Relaxed structures: MgS0.75Te0.25/Zn0.25Cd0.125Mg0.625S0.4375Se0.5625 on CdS0.9375Te0.0625(110)

Each layer is strained to the substrate's lattice, and an alloy is one quasirandom cell.

Bulk MgS0.75Te0.25, strained in its (110) plane (16 Mg, 12 S and 4 Te atoms), relaxed in r2SCAN+rVV10:
32
Lattice="8.3495 0 0 0 11.808 0 0 0 8.2016" pbc="T T T"
S 2.062 4.374 1.112
S 6.288 4.379 1.102
S 2.054 10.406 1.13
S 6.292 10.391 1.138
Mg 0.01 11.793 1.066
Mg 0.003 5.776 1.23
Mg 4.171 5.752 1.194
Mg 4.164 11.662 1.201
Mg 6.261 2.716 2.911
S 0.027 1.443 3.045
S 0.029 7.442 3.047
S 4.142 7.436 3.035
Mg 2.071 8.855 3.047
S 4.147 1.437 3.05
Mg 2.085 2.843 3.073
Mg 6.273 8.799 3.078
Mg 4.179 11.678 4.928
S 2.069 4.369 5.048
Mg 0.177 5.933 4.955
Mg 3.996 5.921 4.96
S 2.053 10.405 5.01
S 6.3 10.392 5.017
Mg 0 0.03 5.072
Te 6.277 4.392 5.063
S 0.042 1.403 7.2
Te 4.136 1.426 7.183
Mg 1.914 3.063 7.18
Te 0.024 7.446 7.229
Te 4.155 7.454 7.22
Mg 2.088 9.236 7.179
Mg 6.264 9.19 7.177
Mg 6.44 2.896 7.348

Bulk Zn0.25Cd0.125Mg0.625S0.4375Se0.5625, strained in its (110) plane (2 Cd, 10 Mg, 7 S, 9 Se and 4 Zn atoms), relaxed in r2SCAN+rVV10:
32
Lattice="8.3495 0 0 0 11.808 0 0 0 7.9717" pbc="T T T"
Zn 0.051 0.053 0.937
Cd 4.112 5.913 0.927
Se 2.005 10.302 0.932
Se 1.999 4.332 0.977
Se 6.346 4.51 1.016
Mg 0.058 6.032 0.971
Se 6.347 10.419 0.969
Mg 4.126 11.79 0.994
Se 0.065 1.486 2.975
Se 4.097 1.557 3.019
S 0.033 7.366 3.028
Mg 2.013 8.822 3.05
Mg 6.377 8.81 2.986
Zn 2.059 2.971 3.052
Mg 6.268 2.979 3.065
Se 4.177 7.44 3.072
S 2.05 4.352 5.004
S 6.28 4.542 4.964
Mg 0.042 5.867 5.003
S 2.066 10.255 5.041
Se 6.291 10.379 4.994
Mg 4.071 11.7 4.979
Mg 4.122 5.807 5.065
Mg 0.115 11.766 5.064
Se 4.054 1.527 6.939
Zn 2.006 2.92 6.914
Cd 6.344 2.883 6.916
S 0.079 7.441 6.928
S 4.078 7.493 6.889
Zn 2.061 8.809 6.913
S 0.134 1.459 7.003
Mg 6.267 8.756 6.963

A superlattice of the two layers (4 Cd, 52 Mg, 38 S, 18 Se, 8 Te and 8 Zn atoms), relaxed in r2SCAN:
128
Lattice="8.3495 0 0 0 11.808 0 0 0 32.3467" pbc="T T T"
S 2.071 4.404 0.994
Mg 0.028 5.864 1.001
Mg 4.132 5.863 1.033
S 2.077 10.241 0.968
Mg 4.147 11.632 1.026
Mg 0.035 11.689 1.015
S 6.262 4.518 1.054
S 6.273 10.298 1.084
Mg 6.263 2.723 2.774
S 0.029 1.413 2.945
S 4.148 1.407 2.898
Mg 2.086 2.838 2.934
S 0.032 7.434 2.913
S 4.141 7.433 2.959
Mg 2.073 8.834 2.99
Mg 6.279 8.791 3.064
Mg 0.177 5.909 4.805
Mg 3.999 5.871 4.846
Mg 4.184 11.694 4.812
S 2.064 4.343 4.925
S 2.055 10.413 4.917
Mg 0.003 0.049 5.002
Te 6.287 4.359 4.957
S 6.306 10.407 4.956
S 0.05 1.414 7.117
Te 4.141 1.423 7.081
Mg 1.924 3.064 7.073
Te 0.027 7.418 7.091
Te 4.167 7.428 7.095
Mg 2.095 9.201 7.065
Mg 6.274 9.172 7.082
Mg 6.444 2.9 7.257
S 2.065 4.375 9.195
S 6.293 4.369 9.216
S 2.06 10.379 9.212
S 6.306 10.386 9.225
Mg 0.033 11.793 9.168
Mg 4.177 5.735 9.274
Mg 0.005 5.769 9.31
Mg 4.166 11.642 9.295
Mg 6.263 2.711 11.035
S 0.034 1.445 11.146
S 4.144 1.435 11.133
S 0.029 7.416 11.141
S 4.152 7.409 11.119
Mg 2.071 8.818 11.124
Mg 6.286 8.784 11.148
Mg 2.086 2.851 11.151
Mg 4.175 11.675 13.008
S 2.061 4.361 13.137
Mg 0.174 5.929 13.067
Mg 3.998 5.891 13.05
S 2.049 10.401 13.062
S 6.306 10.405 13.051
Mg 0.006 0.019 13.164
Te 6.284 4.373 13.196
Mg 1.9 3.008 15.24
Te 4.161 7.544 15.226
Mg 6.308 9.23 15.2
Mg 2.06 9.275 15.243
S 0.052 1.348 15.319
Te 4.128 1.405 15.268
Te 0.032 7.459 15.334
Mg 6.454 2.824 15.455
Zn 0.037 0.161 17.403
Cd 4.155 5.844 17.429
Se 6.368 10.495 17.441
Se 2.001 4.308 17.489
Se 6.353 4.368 17.48
Se 1.987 10.454 17.52
Mg 4.154 0.002 17.599
Mg 0.023 5.919 17.616
Mg 6.354 8.814 19.418
Se 0.05 1.523 19.485
Se 4.162 7.437 19.547
Mg 1.992 8.831 19.529
Se 4.102 1.586 19.589
Zn 2.055 2.981 19.584
Mg 6.265 2.992 19.608
S 0.008 7.376 19.567
S 2.042 4.382 21.523
S 6.268 4.569 21.481
Mg 0.025 5.885 21.536
S 2.058 10.252 21.539
Se 6.276 10.364 21.461
Mg 4.065 11.695 21.511
Mg 0.098 11.752 21.536
Mg 4.117 5.833 21.563
Zn 2.002 2.928 23.42
Cd 6.337 2.895 23.428
S 4.084 7.507 23.397
Zn 2.061 8.819 23.422
S 0.127 1.458 23.48
Se 4.052 1.53 23.464
S 0.075 7.452 23.457
Mg 6.273 8.769 23.458
Zn 0.061 0.058 25.392
Cd 4.11 5.943 25.42
Se 2.019 10.318 25.419
Se 2.002 4.344 25.462
Se 6.343 4.526 25.5
Mg 0.06 6.038 25.465
Se 6.35 10.422 25.451
Mg 4.144 11.802 25.489
Se 0.064 1.487 27.441
Se 4.107 1.56 27.515
Zn 2.061 2.975 27.535
Mg 6.276 2.987 27.535
S 0.023 7.399 27.502
Mg 6.366 8.843 27.493
Mg 1.998 8.86 27.55
Se 4.165 7.476 27.57
S 6.277 4.558 29.42
S 2.051 4.374 29.474
Mg 4.125 5.82 29.535
Mg 0.034 5.885 29.45
Se 6.29 10.373 29.542
Mg 4.07 11.707 29.473
Mg 0.113 11.786 29.534
S 2.063 10.253 29.569
Se 4.045 1.523 31.444
Cd 6.316 2.931 31.386
Zn 2.009 2.987 31.419
S 0.071 7.404 31.412
Zn 2.077 8.768 31.448
S 0.125 1.508 31.464
S 4.089 7.403 31.451
Mg 6.258 8.73 31.517
